Relaxed point defects in Sc2Te3 (Fddd)

Each is one defect in a periodic cell, named by the atoms that it adds and removes. Nearby atoms may have rearranged, and its site needn't be the most stable one. Unless it was free, the lattice is the bulk crystal's, which may come from another functional.

Na in place of one Sc atom (NaSc23Te36, charge -2), relaxed in r2SCAN+rVV10:
60
Lattice="0 -11.6613 0 0 -5.8307 12.3406 -12.3824 -5.8307 0" pbc="T T T"
Sc -11.348 -16.035 1.043
Te -7.212 -13.153 1.043
Te -11.342 -13.113 1.031
Te -3.099 -13.088 1.045
Sc -7.204 -10.23 1.039
Te -11.353 -7.296 1.029
Te -7.214 -7.294 1.031
Te -3.1 -7.285 1.031
Sc -3.105 -4.348 1.039
Te -9.282 -16.044 3.083
Sc -9.277 -13.132 3.071
Sc -5.159 -13.122 3.095
Sc -1.03 -13.108 3.075
Te -9.305 -10.214 3.084
Te -5.113 -10.209 3.099
Te -1.032 -10.198 3.078
Sc -9.289 -7.292 3.093
Sc -5.155 -7.288 3.073
Sc -1.029 -7.288 3.093
Te -5.198 -4.373 3.092
Te -1.003 -4.367 3.084
Te -11.354 -18.961 5.137
Te -11.344 -13.114 5.135
Te -7.219 -13.128 5.139
Te -3.098 -13.111 5.14
Sc -7.217 -10.209 5.113
Te -7.222 -7.315 5.123
Te -3.094 -7.265 5.118
Sc -3.092 -4.367 5.112
Sc -11.347 -16.035 5.2
Te -9.158 -16.083 7.093
Te -1.154 -10.164 7.093
Te -5.135 -16.03 7.208
Sc -5.158 -13.122 7.232
Te -9.273 -10.219 7.183
Te -5.176 -10.213 7.212
Te -1.034 -4.368 7.183
Sc -9.3 -18.947 7.255
Sc -1.007 -7.302 7.255
Na -11.352 -16.049 9.206
Sc -3.075 -16.026 9.234
Sc -7.235 -10.22 9.237
Te -3.137 -7.274 9.249
Te -11.363 -19.027 9.257
Te -7.172 -18.972 9.252
Sc -7.276 -16.058 9.257
Te -11.331 -13.057 9.256
Te -7.254 -13.132 9.253
Te -3.059 -13.112 9.253
Sc -11.346 -10.211 9.278
Sc -3.041 -10.189 9.262
Sc -9.296 -18.949 11.25
Te -5.143 -16.037 11.286
Te -1.042 -16.025 11.328
Sc -5.155 -13.124 11.275
Te -9.265 -10.221 11.328
Te -5.168 -10.211 11.292
Sc -1.019 -7.298 11.25
Te -9.216 -16.062 11.361
Te -1.097 -10.184 11.36

Na in place of one Sc atom (NaSc23Te36, charge -2), relaxed in HSE06:
60
Lattice="0 -11.6613 0 0 -5.8307 12.3406 -12.3824 -5.8307 0" pbc="T T T"
Te -11.337 -13.121 1.044
Te -7.22 -13.143 1.05
Sc -7.197 -10.231 1.046
Te -11.356 -7.284 1.042
Te -7.205 -7.305 1.045
Te -3.107 -7.278 1.039
Sc -11.348 -16.033 1.051
Te -3.093 -13.097 1.054
Sc -3.114 -4.349 1.05
Te -9.288 -16.043 3.091
Sc -9.277 -13.132 3.074
Sc -5.161 -13.119 3.09
Sc -1.029 -13.106 3.074
Te -9.289 -10.213 3.08
Te -5.115 -10.207 3.099
Te -1.026 -10.197 3.088
Sc -9.287 -7.291 3.093
Sc -5.152 -7.286 3.075
Sc -1.033 -7.287 3.091
Te -5.198 -4.368 3.103
Te -1.018 -4.365 3.083
Te -11.344 -18.952 5.125
Te -11.356 -13.126 5.123
Te -7.21 -13.126 5.127
Te -3.106 -13.119 5.126
Sc -7.214 -10.21 5.109
Te -7.225 -7.317 5.11
Te -3.088 -7.263 5.112
Sc -3.095 -4.37 5.109
Sc -11.345 -16.037 5.201
Te -9.136 -16.102 7.075
Te -1.173 -10.145 7.074
Te -5.133 -16.019 7.216
Sc -5.158 -13.122 7.236
Te -9.268 -10.207 7.197
Te -5.176 -10.223 7.217
Te -1.044 -4.38 7.195
Sc -9.298 -18.948 7.256
Sc -1.01 -7.301 7.259
Na -11.35 -16.045 9.194
Sc -3.077 -16.028 9.236
Sc -7.231 -10.22 9.236
Te -11.345 -19.044 9.253
Te -7.185 -18.973 9.253
Sc -7.278 -16.06 9.253
Te -7.238 -13.132 9.255
Te -3.075 -13.117 9.254
Te -11.346 -13.038 9.253
Sc -11.35 -10.21 9.285
Sc -3.037 -10.189 9.256
Te -3.127 -7.275 9.252
Sc -9.298 -18.952 11.247
Sc -1.016 -7.295 11.247
Te -5.152 -16.027 11.274
Te -1.049 -16.035 11.327
Sc -5.156 -13.124 11.273
Te -9.263 -10.213 11.322
Te -5.158 -10.222 11.279
Te -9.193 -16.079 11.362
Te -1.121 -10.169 11.364

Na in place of one Sc atom (NaSc23Te36, charge -1, atomic moments summing to 0.7 μB), relaxed in HSE06:
60
Lattice="0 -11.6613 0 0 -5.8307 12.3406 -12.3824 -5.8307 0" pbc="T T T"
Sc -11.346 -16.04 1.047
Te -11.334 -13.12 1.036
Sc -7.194 -10.237 1.044
Te -11.358 -7.296 1.03
Te -7.204 -7.306 1.04
Te -3.105 -7.278 1.033
Sc -3.112 -4.345 1.043
Te -7.215 -13.158 1.051
Te -3.095 -13.085 1.056
Te -9.294 -16.048 3.086
Sc -9.28 -13.132 3.075
Sc -5.159 -13.122 3.094
Sc -1.028 -13.105 3.076
Te -9.29 -10.216 3.081
Te -5.12 -10.214 3.102
Te -1.017 -10.194 3.083
Sc -9.287 -7.297 3.088
Sc -5.153 -7.287 3.074
Sc -1.028 -7.285 3.086
Te -5.192 -4.37 3.095
Te -1.021 -4.365 3.081
Te -11.341 -18.955 5.13
Te -11.355 -13.121 5.127
Te -7.217 -13.13 5.136
Te -3.104 -13.117 5.134
Sc -7.22 -10.213 5.112
Te -7.227 -7.325 5.11
Te -3.088 -7.26 5.111
Sc -3.096 -4.368 5.109
Sc -11.351 -16.035 5.203
Te -9.147 -16.099 7.086
Te -1.163 -10.145 7.087
Te -5.136 -16.021 7.214
Sc -5.156 -13.121 7.237
Te -9.265 -10.217 7.192
Te -5.178 -10.22 7.217
Te -1.043 -4.366 7.187
Sc -9.291 -18.954 7.255
Sc -1.015 -7.293 7.254
Na -11.349 -16.039 9.202
Sc -3.075 -16.024 9.236
Sc -7.235 -10.224 9.24
Te -3.133 -7.267 9.249
Te -11.346 -19.032 9.256
Te -7.179 -18.98 9.251
Sc -7.271 -16.067 9.259
Te -7.242 -13.135 9.258
Te -3.072 -13.114 9.254
Te -11.348 -13.043 9.254
Sc -11.348 -10.21 9.279
Sc -3.043 -10.186 9.257
Sc -9.288 -18.952 11.254
Te -5.147 -16.029 11.274
Te -1.043 -16.019 11.325
Sc -5.156 -13.12 11.27
Te -9.268 -10.221 11.323
Te -5.165 -10.214 11.284
Sc -1.028 -7.289 11.25
Te -9.2 -16.074 11.365
Te -1.115 -10.173 11.359
